Relaxed point defects in BaBiSbO6 (P312)

Each is one defect in a periodic cell, named by the atoms that it adds and removes. Nearby atoms may have rearranged, and its site needn't be the most stable one. Unless it was free, the lattice is the bulk crystal's, which may come from another functional.

O in place of one Ba atom (Ba5Bi6O37Sb6, charge +1, atomic moments summing to 0.8 μB), loosely relaxed in r2SCAN:
54
Lattice="8.2031 4.736 0 0 9.4721 0 0 0 11.5745" pbc="T T T"
Ba 2.799 4.738 0.002
Ba 5.434 9.522 0.041
O 0.824 9.486 0.288
O 2.162 9.559 1.646
O 1.726 2.895 1.668
O 1.629 6.439 1.717
O 7.039 6.531 1.732
O 7.525 9.539 1.689
O 4.321 11.325 1.664
O 7.205 12.319 1.671
O 4.715 4.849 1.818
O 4.475 7.635 1.75
Sb 2.739 1.67 2.842
Bi 5.509 3.185 2.836
Bi 8.166 7.888 2.834
Sb 8.171 11.039 2.835
Sb 5.472 6.324 2.916
Bi 2.705 7.828 2.851
O 3.322 9.561 3.895
O 1.142 1.82 4.009
O 3.758 2.872 4.031
O 0.633 4.805 3.99
O 0.954 7.633 3.984
O 6.57 11.238 4.019
O 6.091 4.81 4.065
O 3.859 6.574 4.101
O 6.477 7.596 4.096
Ba 5.387 9.451 5.63
Ba 0.008 0.034 5.679
Ba 2.761 4.725 5.698
O 4.479 11.385 7.337
O 1.647 6.507 7.444
O 2.266 9.52 7.366
O 7.57 9.619 7.359
O 7.276 12.474 7.495
O 4.788 4.865 7.559
O 7.078 6.468 7.586
O 4.542 7.689 7.622
O 1.636 2.708 7.759
Sb 2.987 10.977 8.469
Sb 0.011 6.375 8.583
Bi 8.011 8.028 8.568
Bi 5.547 3.238 8.681
Bi 2.709 7.868 8.669
Sb 5.43 6.314 8.767
O 3.708 2.823 9.735
O 0.641 4.796 9.725
O 6.532 11.124 9.654
O 0.968 7.606 9.78
O 3.223 9.605 9.82
O 6.042 4.83 9.92
O 3.826 6.576 9.903
O 6.453 7.65 9.879
O 0.677 1.048 11.281

O in place of one Ba atom (Ba5Bi6O37Sb6, charge -1, atomic moments summing to 0.8 μB), loosely relaxed in r2SCAN:
54
Lattice="8.2031 4.736 0 0 9.4721 0 0 0 11.5745" pbc="T T T"
Ba 2.706 4.749 0.036
Ba 5.451 9.45 0.062
O 7.039 6.544 1.732
O 4.461 7.62 1.737
O 2.136 9.567 1.74
O 4.368 11.257 1.733
O 7.225 12.301 1.747
O 1.81 2.956 1.808
O 4.756 4.823 1.782
O 1.648 6.421 1.822
O 7.556 9.528 1.752
Sb 5.453 6.326 2.898
Bi 2.701 7.917 2.882
Bi 8.194 7.851 2.875
Sb 2.751 11.048 2.9
Sb 8.191 11.029 2.917
Bi 5.503 12.638 2.866
O 1.129 1.774 4.065
O 3.764 2.858 4.061
O 0.582 4.774 4.088
O 6.071 4.82 4.074
O 3.843 6.561 4.068
O 0.98 7.594 4.083
O 6.453 7.598 4.088
O 3.365 9.549 4.088
O 6.585 11.264 4.099
Ba 2.747 4.74 5.721
Ba 0.004 9.472 5.722
Ba 5.491 9.47 5.725
O 4.404 7.616 7.431
O 4.335 11.261 7.449
O 1.76 2.887 7.467
O 1.627 6.5 7.491
O 7.086 6.481 7.527
O 2.039 9.55 7.51
O 7.601 9.523 7.512
O 7.255 12.367 7.547
O 4.873 4.803 7.658
Sb 2.722 1.576 8.635
Sb 5.436 6.444 8.609
Bi 0.033 3.132 8.686
Sb 0.035 6.277 8.684
Bi 2.679 7.912 8.684
Bi 5.483 12.519 8.659
O 6.397 7.732 9.737
O 3.484 9.561 9.724
O 1.155 1.79 9.813
O 3.734 2.892 9.797
O 0.67 4.78 9.833
O 3.867 6.525 9.803
O 6.568 11.132 9.785
O 1 7.546 9.853
O 6.101 4.849 9.95
O 7.185 4.959 10.72

O in place of one Ba atom (Ba5Bi6O37Sb6, charge -3, atomic moments summing to 0.9 μB), loosely relaxed in r2SCAN:
54
Lattice="8.2031 4.736 0 0 9.4721 0 0 0 11.5745" pbc="T T T"
O 7.577 9.509 1.733
O 4.374 11.284 1.727
O 7.229 12.297 1.679
O 4.757 4.856 1.83
O 1.692 6.44 1.758
O 7.094 6.523 1.826
O 4.534 7.656 1.777
O 2.169 9.577 1.751
O 1.829 2.965 1.851
Sb 0.025 6.302 2.842
Bi 5.53 12.655 2.844
Bi 0.015 3.137 2.936
Bi 2.741 7.913 2.874
Sb 2.779 11.05 2.924
Sb 5.482 6.346 2.959
O 0.97 7.645 3.999
O 6.618 11.255 4.016
O 1.16 1.771 4.108
O 3.825 2.832 4.083
O 0.654 4.825 4.051
O 6.117 4.814 4.088
O 3.835 6.531 4.076
O 6.457 7.649 4.141
O 3.415 9.54 4.084
Ba 2.792 4.62 5.835
Ba 8.183 14.099 5.832
Ba 5.526 9.662 5.859
O 7.243 12.003 7.202
O 7.744 9.294 7.335
O 1.702 6.465 7.378
O 1.765 2.812 7.493
O 4.425 7.785 7.495
O 2.059 9.595 7.489
O 4.332 11.318 7.528
O 4.692 4.977 7.629
O 7.073 6.327 7.64
Sb 0.034 6.142 8.472
Sb 5.343 6.475 8.639
Bi 2.593 7.929 8.632
Bi 0.031 3.028 8.698
Sb 2.774 11.066 8.709
Bi 5.612 12.584 8.753
O 0.806 7.581 9.621
O 6.65 10.793 9.605
O 0.838 4.727 9.663
O 6.355 7.821 9.686
O 1.136 1.714 9.84
O 3.732 6.637 9.827
O 3.382 9.503 9.777
O 3.725 2.759 9.96
O 5.742 5.186 10.316
O 6.904 5.362 10.993
Ba 2.801 4.681 11.504
Ba 5.42 9.534 11.519

O in place of one Bi atom (Ba6Bi5O37Sb6, charge +1, atomic moments summing to 1.7 μB), loosely relaxed in r2SCAN:
54
Lattice="8.2031 4.736 0 0 9.4721 0 0 0 11.5745" pbc="T T T"
Ba 8.17 4.718 0.001
O 6.891 6.634 1.296
O 4.236 7.471 1.485
O 4.807 4.701 1.617
O 4.479 11.222 1.666
O 2.128 9.51 1.82
O 7.324 12.188 1.823
O 1.571 6.246 1.984
O 7.176 9.524 2.181
O 1.435 2.629 2.306
Sb 5.515 6.333 2.558
Bi 5.57 3.216 2.86
Bi 2.741 7.755 2.916
O 7.44 8.342 2.938
Sb 3.041 10.86 2.896
Sb 8.197 11.013 3.208
O 1.159 2.093 3.565
O 6.256 7.964 3.629
O 6.317 4.976 3.787
O 4.046 6.48 3.942
O 3.752 2.858 3.967
O 3.463 9.43 4.116
O 1.07 7.674 4.167
O 6.577 11.536 4.287
O 0.428 4.927 4.485
Ba 2.752 4.776 5.788
Ba 5.667 9.465 5.859
Ba 8.08 14.115 5.861
O 4.933 4.761 7.439
O 7.119 6.567 7.422
O 4.484 7.583 7.435
O 1.807 2.887 7.523
O 2.071 9.55 7.527
O 4.406 11.211 7.543
O 1.634 6.483 7.565
O 7.608 9.554 7.606
O 7.27 12.324 7.587
Sb 5.505 6.297 8.582
Bi 2.766 7.894 8.647
Bi 0.051 3.131 8.676
Sb 2.771 11.035 8.678
Bi 5.496 12.61 8.707
Sb 0.039 6.301 8.77
O 6.468 7.592 9.743
O 1.143 1.736 9.831
O 3.711 2.914 9.824
O 6.143 4.826 9.786
O 3.902 6.496 9.761
O 3.442 9.532 9.81
O 0.608 4.765 9.929
O 1.081 7.562 9.915
O 6.617 11.271 9.916
Ba 2.76 4.903 11.484
Ba 5.589 9.3 11.51

O in place of one Bi atom (Ba6Bi5O37Sb6, charge +3), loosely relaxed in r2SCAN:
54
Lattice="8.2031 4.736 0 0 9.4721 0 0 0 11.5745" pbc="T T T"
O 4.946 4.759 1.674
O 1.555 6.479 1.712
O 7.016 6.934 1.749
O 4.343 7.577 1.718
O 4.439 11.26 1.723
O 7.236 12.133 1.699
O 2.058 9.598 1.849
O 7.234 9.324 1.932
O 1.549 2.759 2.406
O 7.396 7.966 2.679
O 1.904 4.108 2.778
Sb 5.324 6.28 2.842
Sb 0.014 6.174 2.917
Bi 2.639 7.84 2.934
Sb 2.988 10.948 2.939
Bi 5.607 12.608 2.916
O 6.431 7.831 3.747
O 1.021 4.605 3.822
O 6.248 4.911 3.943
O 3.864 6.522 4.105
O 0.941 7.492 4.089
O 6.655 11.151 4.102
O 3.907 2.74 4.156
O 3.218 9.49 4.202
Ba 2.836 4.702 5.974
Ba 5.407 9.508 5.973
Ba 8.178 14.04 5.97
O 1.75 2.828 7.534
O 1.581 6.496 7.497
O 7.095 6.456 7.534
O 4.486 7.528 7.501
O 2.129 9.511 7.507
O 7.56 9.497 7.54
O 4.893 4.736 7.566
O 4.345 11.237 7.59
O 7.18 12.276 7.565
Bi 0 3.106 8.688
Sb 5.478 6.264 8.7
Bi 2.739 7.835 8.653
Sb 2.713 11.006 8.71
Sb 8.198 10.991 8.702
Bi 5.469 12.575 8.781
O 0.645 4.757 9.846
O 3.85 6.478 9.84
O 1.005 7.549 9.839
O 6.452 7.572 9.84
O 1.095 1.726 9.861
O 3.706 2.799 9.913
O 6.091 4.781 9.909
O 3.296 9.481 9.857
O 6.615 11.21 9.91
Ba 5.378 9.414 11.413
Ba 2.753 4.75 11.469
Ba 0.05 9.353 11.481

O in place of one Bi atom (Ba6Bi5O37Sb6, charge -1, atomic moments summing to 1.7 μB), loosely relaxed in r2SCAN:
54
Lattice="8.2031 4.736 0 0 9.4721 0 0 0 11.5745" pbc="T T T"
Ba 2.638 4.622 0.109
Ba 5.486 9.532 0.104
O 7.717 9.644 1.472
O 7.127 12.403 1.55
O 1.29 2.58 1.634
O 1.657 6.637 1.594
O 4.044 11.506 1.584
O 4.976 5.018 1.707
O 7.329 6.555 1.814
O 2.123 9.532 1.778
O 4.623 7.718 1.905
O 0.073 2.705 2.371
Sb 8.156 11.065 2.661
Bi 5.418 3.224 2.766
Bi 2.743 7.864 2.914
Sb 2.658 1.563 2.995
Sb 5.515 6.388 3.113
O 6.48 11.181 3.778
O 0.868 7.648 3.916
O 3.736 2.937 3.983
O 0.666 5.018 3.966
O 3.716 6.373 4.034
O 3.456 9.522 4.04
O 6.106 4.716 4.055
O 1.284 1.839 4.254
O 6.406 7.429 4.371
Ba 8.171 4.941 5.709
Ba 5.629 9.443 5.686
Ba 2.624 4.538 5.76
O 4.799 4.815 7.548
O 1.649 6.472 7.514
O 7.605 9.503 7.53
O 4.335 11.218 7.518
O 7.23 12.335 7.482
O 1.718 2.831 7.58
O 7.094 6.481 7.634
O 4.536 7.645 7.602
O 2.051 9.525 7.583
Sb 0.011 6.302 8.649
Bi 5.472 12.61 8.648
Bi 2.743 7.863 8.686
Sb 2.74 11.021 8.714
Sb 5.454 6.287 8.751
Bi 8.191 7.877 8.765
O 3.734 2.871 9.84
O 0.661 4.822 9.843
O 0.969 7.608 9.811
O 6.581 11.208 9.789
O 1.151 1.803 9.921
O 6.122 4.766 9.856
O 3.807 6.447 9.876
O 6.432 7.602 9.927
O 3.358 9.518 9.884
Ba 0.102 9.439 11.554

O in place of one Bi atom (Ba6Bi5O37Sb6, charge -3), loosely relaxed in r2SCAN:
54
Lattice="8.2031 4.736 0 0 9.4721 0 0 0 11.5745" pbc="T T T"
Ba 0.102 0.228 0.12
Ba 2.517 4.674 0.191
Ba 5.638 9.318 0.191
O 1.798 2.395 0.945
O 2.381 9.309 1.462
O 7.703 9.814 1.472
O 4.48 11.273 1.506
O 4.909 5.048 1.843
O 7.311 12.578 1.817
O 1.771 6.475 1.904
O 7.197 6.394 2.178
O 4.74 7.799 2.226
Sb 2.681 1.593 2.408
Bi 5.436 3.199 2.762
O 8.169 7.23 2.841
Sb 8.18 10.985 2.892
Bi 2.733 7.943 3.02
Sb 5.473 6.328 3.347
O 0.923 1.61 3.511
O 3.408 3.068 3.529
O 3.219 9.799 3.931
O 6.397 11.219 3.895
O 0.868 7.813 3.985
O 5.785 4.58 4.303
O 0.436 5.056 4.307
O 3.701 6.564 4.288
O 6.412 7.108 4.789
Ba 2.546 4.607 5.585
Ba 8.087 4.979 5.63
Ba 5.733 9.385 5.582
O 1.718 2.831 7.431
O 4.379 11.237 7.447
O 4.809 4.84 7.547
O 2.085 9.515 7.491
O 7.576 9.551 7.532
O 7.262 12.399 7.509
O 1.663 6.472 7.565
O 7.091 6.498 7.598
O 4.559 7.68 7.611
Sb 2.754 11.038 8.6
Bi 5.472 12.628 8.642
Bi 0.02 3.156 8.677
Sb 0.009 6.341 8.674
Sb 5.466 6.305 8.736
Bi 2.763 7.898 8.692
O 1.126 1.734 9.737
O 3.671 2.939 9.724
O 0.658 4.821 9.815
O 6.134 4.783 9.847
O 0.976 7.657 9.835
O 3.417 9.579 9.794
O 6.558 11.204 9.781
O 3.845 6.503 9.894
O 6.517 7.558 9.911

O in place of one Bi atom (Ba6Bi5O37Sb6, charge +2, atomic moments summing to 0.9 μB), loosely relaxed in r2SCAN:
54
Lattice="8.2031 4.736 0 0 9.4721 0 0 0 11.5745" pbc="T T T"
O 7.745 9.553 1.424
O 1.618 6.68 1.581
O 4.438 11.262 1.737
O 7.232 12.407 1.695
O 4.762 4.764 1.808
O 2.045 9.687 1.842
O 6.992 6.697 1.926
O 4.409 7.68 1.882
O 1.67 2.949 2.36
Sb 0.001 6.196 2.666
O 7.414 7.691 2.849
O 2.036 4.246 2.949
Sb 2.964 11.009 2.941
Bi 5.597 12.605 2.937
Sb 5.243 6.251 2.969
Bi 2.595 7.907 2.952
O 0.992 4.735 3.802
O 6.483 7.625 3.915
O 6.624 11.003 3.891
O 0.828 7.527 3.971
O 6.094 4.844 4.1
O 3.923 2.69 4.216
O 3.754 6.568 4.186
O 3.081 9.557 4.248
Ba 2.798 4.677 5.944
Ba 0.023 9.291 5.933
Ba 5.402 9.499 5.894
O 1.747 2.766 7.494
O 7.079 6.418 7.514
O 1.594 6.511 7.48
O 4.495 7.538 7.543
O 7.574 9.478 7.463
O 7.169 12.266 7.522
O 4.85 4.72 7.576
O 2.119 9.478 7.556
O 4.351 11.191 7.598
Bi 8.198 7.818 8.632
Sb 8.195 10.976 8.646
Sb 5.472 6.234 8.708
Bi 2.747 7.813 8.707
Sb 2.72 10.986 8.727
Bi 5.466 12.558 8.771
O 0.646 4.736 9.767
O 0.977 7.52 9.83
O 6.466 7.548 9.821
O 6.601 11.151 9.848
O 1.103 1.758 9.862
O 3.692 2.826 9.89
O 6.142 4.752 9.88
O 3.843 6.414 9.864
O 3.313 9.475 9.901
Ba 0.096 9.39 11.486
Ba 5.514 9.356 11.532
Ba 2.576 4.671 11.555

O in place of one Bi atom (Ba6Bi5O37Sb6, charge -2, atomic moments summing to 0.9 μB), loosely relaxed in r2SCAN:
54
Lattice="8.2031 4.736 0 0 9.4721 0 0 0 11.5745" pbc="T T T"
Ba 2.66 4.599 0.149
Ba 0.047 9.419 0.058
Ba 5.451 9.556 0.123
O 7.705 9.659 1.446
O 1.3 2.631 1.649
O 5.04 4.99 1.637
O 4.031 11.523 1.555
O 7.163 12.265 1.559
O 1.67 6.56 1.652
O 2.139 9.549 1.735
O 7.296 6.62 1.761
O 4.606 7.689 1.837
O 0.025 2.85 2.287
Bi 5.446 3.194 2.734
Sb 0 6.237 2.819
Bi 2.742 7.879 2.895
Sb 2.646 1.569 2.996
Sb 5.525 6.382 3.048
O 0.862 7.811 3.85
O 6.454 11.197 3.824
O 3.732 2.973 3.933
O 3.577 9.527 3.948
O 6.125 4.718 3.992
O 3.727 6.355 3.975
O 0.561 5.021 4.135
O 1.35 1.758 4.327
O 6.386 7.393 4.358
Ba 2.462 4.534 5.649
Ba 5.747 9.429 5.64
Ba 8.137 4.962 5.674
O 4.804 4.819 7.545
O 1.642 6.464 7.55
O 4.34 11.199 7.529
O 7.238 12.327 7.5
O 1.719 2.847 7.609
O 7.096 6.497 7.648
O 4.539 7.657 7.604
O 2.037 9.524 7.594
O 7.602 9.498 7.584
Bi 5.469 12.61 8.638
Sb 0.009 6.302 8.687
Sb 5.447 6.293 8.749
Bi 2.747 7.861 8.69
Sb 2.737 11.02 8.717
Bi 8.202 7.872 8.804
O 3.737 2.866 9.842
O 6.124 4.769 9.847
O 0.971 7.623 9.833
O 6.573 11.22 9.812
O 1.149 1.771 9.942
O 0.664 4.825 9.888
O 3.804 6.443 9.879
O 6.425 7.602 9.941
O 3.371 9.517 9.874

O in place of one Sb atom (Ba6Bi6O37Sb5, charge +1, atomic moments summing to 1.7 μB), loosely relaxed in r2SCAN:
54
Lattice="8.2031 4.736 0 0 9.4721 0 0 0 11.5745" pbc="T T T"
O 1.75 2.514 1.462
O 2.41 9.738 1.472
O 4.03 11.44 1.482
O 1.607 6.813 1.58
O 7.823 9.427 1.563
O 6.979 12.208 1.569
O 4.71 4.826 1.891
O 7.11 6.438 1.864
O 4.536 7.716 1.882
O 2.725 1.586 2.024
Sb 8.201 11.056 2.715
Bi 0.056 3.126 2.956
Bi 5.412 3.125 2.968
Sb 5.456 6.327 3.019
Bi 2.733 7.982 2.984
O 0.807 4.894 3.864
O 0.819 7.72 3.88
O 6.573 11.058 3.87
O 6.095 4.77 4.125
O 3.81 6.565 4.147
O 6.506 7.633 4.13
O 1.174 2.039 4.346
O 3.941 2.668 4.38
O 3.047 9.507 4.37
Ba 0.102 9.47 5.846
Ba 5.389 9.564 5.831
Ba 2.678 4.656 5.85
O 1.613 6.543 7.509
O 4.496 7.65 7.546
O 7.562 9.54 7.507
O 7.193 12.358 7.509
O 1.753 2.874 7.575
O 4.791 4.819 7.553
O 7.091 6.49 7.552
O 2.104 9.569 7.581
O 4.326 11.261 7.58
Bi 5.455 3.167 8.7
Sb 5.455 6.323 8.682
Bi 2.739 7.902 8.697
Bi 8.195 7.893 8.691
Sb 8.189 11.055 8.654
Sb 2.724 1.588 8.763
O 0.623 4.827 9.83
O 0.97 7.615 9.827
O 6.583 11.255 9.835
O 1.087 1.783 9.89
O 3.715 2.903 9.894
O 6.086 4.826 9.858
O 3.846 6.522 9.86
O 6.443 7.616 9.851
O 3.366 9.545 9.895
Ba 8.149 4.707 11.521
Ba 2.718 4.812 11.526
Ba 5.521 9.453 11.523

O in place of one Sb atom (Ba6Bi6O37Sb5, charge +3), loosely relaxed in r2SCAN:
54
Lattice="8.2031 4.736 0 0 9.4721 0 0 0 11.5745" pbc="T T T"
O 7.172 12.266 1.584
O 4.927 4.939 1.697
O 1.568 6.534 1.654
O 7.13 6.523 1.719
O 7.605 9.45 1.652
O 1.958 3.395 1.76
O 4.453 7.771 1.885
O 3.069 2.618 2.026
O 1.972 9.612 2.203
Sb 8.134 10.95 2.792
Bi 0.075 3.119 2.858
Bi 5.647 3.351 2.861
Sb 5.52 6.42 2.926
Bi 2.662 7.676 2.985
O 3.613 2.954 3.346
O 2.336 10.376 3.419
O 6.431 11.174 3.875
O 1.133 1.465 4.027
O 0.601 4.776 4.03
O 0.848 7.486 4.019
O 6.184 4.897 4.081
O 3.904 6.472 4.123
O 6.566 7.637 4.067
O 2.894 9.427 4.356
Ba 2.71 4.746 5.902
Ba 5.626 9.463 5.91
Ba 0.016 9.325 5.972
O 7.157 6.543 7.436
O 4.522 7.588 7.423
O 1.846 2.871 7.525
O 4.902 4.771 7.474
O 1.659 6.528 7.519
O 7.683 9.534 7.517
O 2.155 9.556 7.528
O 4.416 11.227 7.539
O 7.248 12.266 7.533
Sb 5.54 6.308 8.572
Bi 2.811 7.903 8.64
Bi 0.091 3.128 8.655
Sb 0.062 6.291 8.718
Sb 2.8 11.042 8.7
Bi 5.519 12.607 8.693
O 1.169 1.747 9.832
O 6.157 4.826 9.781
O 3.992 6.601 9.794
O 6.535 7.575 9.767
O 3.429 9.535 9.843
O 3.777 2.873 9.863
O 0.664 4.775 9.86
O 1.099 7.563 9.861
O 6.655 11.264 9.884
Ba 2.853 4.937 11.341
Ba 5.591 9.34 11.399
Ba 8.198 14.188 11.415

O in place of one Sb atom (Ba6Bi6O37Sb5, charge -1), loosely relaxed in r2SCAN:
54
Lattice="8.2031 4.736 0 0 9.4721 0 0 0 11.5745" pbc="T T T"
Ba 2.705 4.785 0.06
Ba 5.521 9.473 0.058
Ba 8.163 14.181 0.062
O 1.743 2.507 1.514
O 1.601 6.841 1.541
O 7.861 9.405 1.541
O 2.409 9.736 1.516
O 4.018 11.449 1.485
O 6.941 12.172 1.523
O 4.824 4.792 1.762
O 7.117 6.54 1.781
O 4.459 7.664 1.781
O 2.731 1.589 2.065
Sb 8.196 11.059 2.665
Sb 5.458 6.326 2.904
Bi 0.03 3.144 3.043
Bi 5.429 3.147 3.013
Bi 2.732 7.937 3.038
O 0.843 4.967 3.819
O 0.734 7.76 3.796
O 6.584 10.997 3.803
O 6.287 4.854 3.97
O 3.777 6.325 3.976
O 6.319 7.764 3.989
O 4.104 2.762 4.429
O 1.018 2.204 4.475
O 3.045 9.251 4.486
Ba 2.662 4.484 5.718
Ba 0.247 9.542 5.716
Ba 5.281 9.669 5.712
O 1.627 6.526 7.521
O 7.549 9.535 7.523
O 7.202 12.375 7.516
O 1.763 2.869 7.637
O 4.765 4.822 7.588
O 7.102 6.468 7.591
O 4.514 7.676 7.587
O 2.091 9.577 7.645
O 4.315 11.256 7.632
Sb 8.191 11.058 8.65
Bi 5.467 3.173 8.712
Sb 5.455 6.323 8.705
Bi 2.74 7.889 8.716
Bi 8.187 7.894 8.713
Sb 2.725 1.585 8.828
O 0.632 4.834 9.837
O 0.959 7.624 9.835
O 6.581 11.238 9.835
O 1.082 1.793 9.943
O 3.732 2.907 9.936
O 6.115 4.828 9.873
O 3.835 6.492 9.878
O 6.429 7.634 9.875
O 3.371 9.529 9.94

O in place of one Sb atom (Ba6Bi6O37Sb5, charge -3), loosely relaxed in r2SCAN:
54
Lattice="8.2031 4.736 0 0 9.4721 0 0 0 11.5745" pbc="T T T"
Ba 8.051 4.903 0.058
Ba 2.737 4.479 0.202
Ba 5.52 9.606 0.231
O 4.58 11.866 1.041
O 8.026 9.393 1.486
O 1.59 2.315 1.573
O 7.365 12.387 1.56
O 4.781 5.031 1.732
O 1.825 6.629 1.744
O 1.991 9.492 1.726
O 7.004 6.686 1.753
O 4.504 7.919 2.054
O 2.464 10.811 2.138
Sb 0.078 6.281 2.651
Bi 5.459 12.62 2.699
Sb 5.455 6.386 2.978
Bi 0.073 3.095 3.057
Bi 2.704 7.95 3.188
O 6.499 10.842 3.45
O 6.347 4.822 3.84
O 0.768 4.909 3.912
O 0.747 7.593 3.974
O 3.825 6.355 4.119
O 6.422 7.689 4.144
O 4.291 2.793 4.315
O 1.055 2.221 4.571
O 2.958 9.211 4.715
Ba 5.314 9.807 5.536
Ba 2.729 4.322 5.604
Ba 0.216 9.554 5.66
O 4.757 4.837 7.546
O 1.62 6.514 7.541
O 7.506 9.548 7.514
O 4.269 11.264 7.544
O 7.183 12.364 7.473
O 1.705 2.854 7.593
O 7.075 6.462 7.604
O 4.495 7.711 7.621
O 2.011 9.556 7.671
Sb 8.175 11.063 8.642
Bi 5.438 3.167 8.653
Sb 5.417 6.331 8.71
Bi 8.151 7.914 8.703
Sb 2.694 1.581 8.772
Bi 2.715 7.884 8.75
O 3.688 2.934 9.817
O 0.625 4.844 9.821
O 6.069 4.808 9.834
O 0.892 7.673 9.818
O 6.533 11.222 9.777
O 1.093 1.849 9.933
O 3.793 6.453 9.886
O 6.418 7.614 9.901
O 3.372 9.56 9.921

O in place of one Sb atom (Ba6Bi6O37Sb5, charge +2, atomic moments summing to 0.8 μB), loosely relaxed in r2SCAN:
54
Lattice="8.2031 4.736 0 0 9.4721 0 0 0 11.5745" pbc="T T T"
O 1.744 3.413 1.623
O 4.962 4.963 1.557
O 7.12 6.59 1.679
O 7.365 12.375 1.701
O 1.647 6.477 1.762
O 7.515 9.536 1.76
O 4.526 7.761 1.925
O 2.884 2.774 2.104
O 2.146 9.617 2.158
Bi 5.482 3.172 2.707
Bi 0.016 3.166 2.884
Sb 5.544 6.294 2.898
Sb 8.169 11.015 2.889
Bi 2.745 7.681 3.027
O 3.288 3.366 3.374
O 2.422 10.412 3.393
O 1.164 1.428 3.929
O 6.106 4.72 3.958
O 6.524 11.213 3.998
O 0.571 4.773 4.108
O 0.988 7.47 4.136
O 6.606 7.452 4.14
O 3.972 6.469 4.156
O 2.995 9.477 4.35
Ba 2.736 4.734 5.84
Ba 8.091 14.074 5.849
Ba 5.674 9.425 5.851
O 7.155 6.549 7.431
O 4.521 7.584 7.413
O 1.841 2.872 7.512
O 4.928 4.762 7.451
O 2.105 9.54 7.508
O 7.658 9.529 7.546
O 4.42 11.206 7.504
O 1.671 6.465 7.554
O 7.28 12.28 7.552
Sb 5.537 6.304 8.565
Bi 2.799 7.896 8.618
Bi 0.094 3.122 8.661
Sb 0.062 6.28 8.742
Sb 2.799 11.024 8.664
Bi 5.518 12.587 8.675
O 1.175 1.723 9.812
O 3.761 2.876 9.822
O 6.14 4.811 9.77
O 3.988 6.602 9.78
O 6.543 7.544 9.777
O 3.457 9.528 9.803
O 0.65 4.759 9.89
O 1.099 7.565 9.871
O 6.638 11.248 9.887
Ba 2.877 4.955 11.371
Ba 5.615 9.281 11.433
Ba 8.15 4.73 11.474

O in place of one Sb atom (Ba6Bi6O37Sb5, charge -2, atomic moments summing to 0.9 μB), loosely relaxed in r2SCAN:
54
Lattice="8.2031 4.736 0 0 9.4721 0 0 0 11.5745" pbc="T T T"
Ba 8.079 4.836 0.045
Ba 2.708 4.603 0.14
Ba 5.551 9.509 0.141
O 4.435 11.677 1.222
O 1.619 2.393 1.528
O 7.98 9.403 1.507
O 7.218 12.314 1.529
O 4.816 4.929 1.722
O 1.759 6.724 1.669
O 2.135 9.64 1.68
O 7.049 6.651 1.754
O 4.5 7.828 1.963
O 2.496 1.464 2.131
Sb 0.056 6.312 2.655
Bi 5.44 12.591 2.813
Sb 5.466 6.342 2.945
Bi 0.038 3.136 3.051
Bi 2.739 7.934 3.154
O 6.54 10.893 3.585
O 6.34 4.814 3.87
O 0.8 4.936 3.881
O 0.756 7.67 3.903
O 3.815 6.315 4.055
O 6.386 7.694 4.103
O 4.242 2.776 4.383
O 1.063 2.184 4.462
O 3.004 9.212 4.651
Ba 2.71 4.372 5.649
Ba 5.322 9.763 5.621
Ba 0.22 9.562 5.682
O 1.619 6.514 7.543
O 7.514 9.546 7.524
O 7.185 12.366 7.487
O 1.715 2.854 7.605
O 4.753 4.835 7.554
O 7.077 6.469 7.598
O 4.497 7.706 7.611
O 4.273 11.264 7.574
O 2.029 9.565 7.671
Bi 5.44 3.172 8.665
Sb 5.421 6.329 8.704
Bi 2.719 7.887 8.741
Bi 8.159 7.909 8.708
Sb 8.174 11.064 8.651
Sb 2.699 1.585 8.796
O 0.611 4.843 9.839
O 6.076 4.814 9.842
O 0.909 7.66 9.829
O 6.538 11.235 9.799
O 1.088 1.841 9.945
O 3.698 2.933 9.857
O 3.801 6.465 9.887
O 6.421 7.608 9.895
O 3.368 9.553 9.933

Ba in place of one O atom (Ba7Bi6O35Sb6, charge +2), loosely relaxed in r2SCAN:
54
Lattice="8.2031 4.736 0 0 9.4721 0 0 0 11.5745" pbc="T T T"
O 5.134 4.584 1.539
O 4.736 7.298 1.45
O 7.408 6.51 1.576
O 7.435 12.271 1.636
O 7.826 9.559 1.667
O 1.832 6.593 1.777
O 1.979 2.74 1.999
Ba 0.901 9.469 2.224
O 4.372 11.069 2.157
Sb 5.738 6.161 2.643
Bi 5.72 12.532 2.846
Bi 0.087 3.233 2.908
Sb 0.249 6.292 2.895
Bi 3.235 7.725 3.04
Sb 2.971 1.986 3.557
O 6.725 4.762 3.657
O 6.453 7.637 3.82
O 4.208 6.121 3.928
O 6.761 11.154 3.99
O 0.805 4.802 4.062
O 1.092 7.603 4.087
O 1.095 1.941 4.282
O 4.125 3.282 4.331
O 3.203 9.808 4.418
Ba 5.535 9.427 5.81
Ba 2.627 5.007 5.942
Ba 8.133 14.111 5.939
O 4.834 4.806 7.313
O 4.249 7.622 7.4
O 6.96 6.583 7.466
O 4.173 11.157 7.503
O 1.633 2.946 7.589
O 1.41 6.611 7.604
O 1.872 9.576 7.636
O 7.4 9.604 7.638
O 7.092 12.364 7.59
Sb 5.278 6.352 8.515
Bi 5.249 3.125 8.553
Sb 2.571 1.589 8.731
Bi 2.586 7.95 8.739
Bi 8.067 7.916 8.712
Sb 8.053 11.08 8.808
O 5.594 4.822 9.738
O 3.681 6.507 9.723
O 3.554 2.914 9.8
O 6.284 7.533 9.803
O 0.938 1.757 9.875
O 3.278 9.579 9.9
O 6.433 11.437 9.927
O 0.418 4.813 9.965
O 0.884 7.607 9.964
Ba 7.561 4.687 10.992
Ba 2.745 4.814 11.564
Ba 5.577 9.449 11.557
